Relaxed structures: Pm-3m SrTiO3(100) on R-3m Ba2NF(10-14)

2 cells of SrTiO3(100) on 1 of Ba2NF(10-14), with [010] along [1-210]; the film is strained by +2.7% and +1.9% in the plane and −1.1% along its normal. The learned potential PET-MAD placed the film on the substrate, for up to three pairs of terminations. DFT then relaxed up to 6 Å on each side of the interface, with the rest of the substrate held and the rest of the film rigid, and the same atoms of each slab alone.

The interface (16 Ba, 8 F, 8 N, 30 O, 10 Sr and 10 Ti atoms), relaxed in r2SCAN+rVV10:
82
Lattice="3.9768 0 0 0 8.0153 0 0 0 53.76" pbc="T T F"
Ba 0.005 0.511 7.196
Ba 3.97 4.147 7.422
F 2.002 6.34 7.383
N 1.993 2.205 7.544
F 0.005 0.23 9.991
Ba 1.984 2.364 10.086
N 0 4.272 10.106
Ba 1.987 6.12 10.21
Ba 0 4.276 12.909
F 1.988 2.158 12.989
N 1.988 6.165 12.989
Ba 0 0.039 13.07
Ba 1.988 6.249 15.732
N 0 0.123 15.812
F 0 4.131 15.812
Ba 1.988 2.012 15.893
Ba 0 0.207 18.555
N 1.988 2.096 18.635
F 1.988 6.104 18.635
Ba 0 3.985 18.715
Ba 1.988 2.18 21.377
F 0 0.061 21.458
N 0 4.069 21.458
Ba 1.988 5.958 21.538
Ba 0.002 4.159 24.187
N 1.992 6.06 24.224
F 1.992 2.029 24.404
Ba 0.004 7.884 24.381
F 0.013 3.963 26.983
N 0.007 0.02 27.139
Ba 1.995 6.005 27.202
Ba 1.995 1.969 27.263
Ti 0.004 7.979 28.968
O 2.014 3.996 29.105
O 0.015 5.944 29.136
O 0.015 2.062 29.169
O 1.998 8.01 29.218
Ti 3.96 3.986 29.337
Sr 1.962 1.823 31.141
O 0.031 4.036 31.114
Sr 1.961 6.081 31.118
O 0.012 0 31.176
Ti 3.946 7.91 33.035
O 0.009 2.046 33.06
Ti 3.897 3.924 33.11
O 2.02 4.011 33.054
O 0.011 6.005 33.068
O 2.002 8.008 33.083
Sr 1.988 1.987 34.999
O 3.976 3.991 34.999
Sr 1.988 5.994 34.999
O 3.976 7.998 34.999
O 3.976 1.987 36.929
O 1.988 3.991 36.929
Ti 3.976 3.991 36.929
O 3.976 5.994 36.929
O 1.988 7.998 36.929
Ti 3.976 7.998 36.929
Sr 1.988 1.987 38.859
O 3.976 3.991 38.859
Sr 1.988 5.994 38.859
O 3.976 7.998 38.859
O 3.976 1.987 40.789
O 1.988 3.991 40.789
Ti 3.976 3.991 40.789
O 3.976 5.994 40.789
O 1.988 7.998 40.789
Ti 3.976 7.998 40.789
Sr 1.995 1.989 42.645
Sr 1.995 5.997 42.645
O 3.971 3.988 42.698
O 3.971 7.995 42.698
O 0.005 1.984 44.645
O 1.985 3.992 44.642
O 0.005 5.992 44.645
O 1.985 8 44.642
Ti 0.019 4.002 44.694
Ti 0.019 8.01 44.694
Sr 2.008 1.997 46.314
Sr 2.008 6.005 46.314
O 3.965 3.984 46.561
O 3.965 7.992 46.561

The strained slab of Pm-3m SrTiO3(100) alone (30 O, 10 Sr and 10 Ti atoms), relaxed in r2SCAN+rVV10:
50
Lattice="3.9768 0 0 0 8.0153 0 0 0 30.72" pbc="T T F"
O 0.033 1.89 6.727
O 2.058 3.937 6.705
O 0.033 5.897 6.727
O 2.058 7.945 6.705
Ti 3.892 0.076 6.787
Ti 3.892 4.083 6.787
Sr 1.941 2.041 8.488
Sr 1.941 6.049 8.488
O 0.039 3.93 8.606
O 0.039 7.938 8.606
Ti 3.9 0.067 10.55
O 0.014 1.929 10.539
O 2.022 3.956 10.539
Ti 3.9 4.075 10.55
O 0.014 5.937 10.539
O 2.022 7.963 10.539
Sr 1.99 1.975 12.457
O 0.002 3.979 12.457
Sr 1.99 5.982 12.457
O 0.002 7.986 12.457
O 0.002 1.975 14.387
Ti 0.002 3.979 14.387
O 1.99 3.979 14.387
O 0.002 5.982 14.387
Ti 0.002 7.986 14.387
O 1.99 7.986 14.387
Sr 1.99 1.975 16.317
O 0.002 3.979 16.317
Sr 1.99 5.982 16.317
O 0.002 7.986 16.317
O 0.002 1.975 18.247
Ti 0.002 3.979 18.247
O 1.99 3.979 18.247
O 0.002 5.982 18.247
Ti 0.002 7.986 18.247
O 1.99 7.986 18.247
Sr 1.998 1.977 20.103
Sr 1.998 5.985 20.103
O 3.974 3.976 20.156
O 3.974 7.983 20.156
O 0.008 1.972 22.103
O 1.988 3.98 22.1
O 0.008 5.979 22.103
O 1.988 7.988 22.1
Ti 0.022 3.99 22.152
Ti 0.022 7.998 22.152
Sr 2.011 1.985 23.772
Sr 2.011 5.993 23.772
O 3.967 3.972 24.019
O 3.967 7.98 24.019
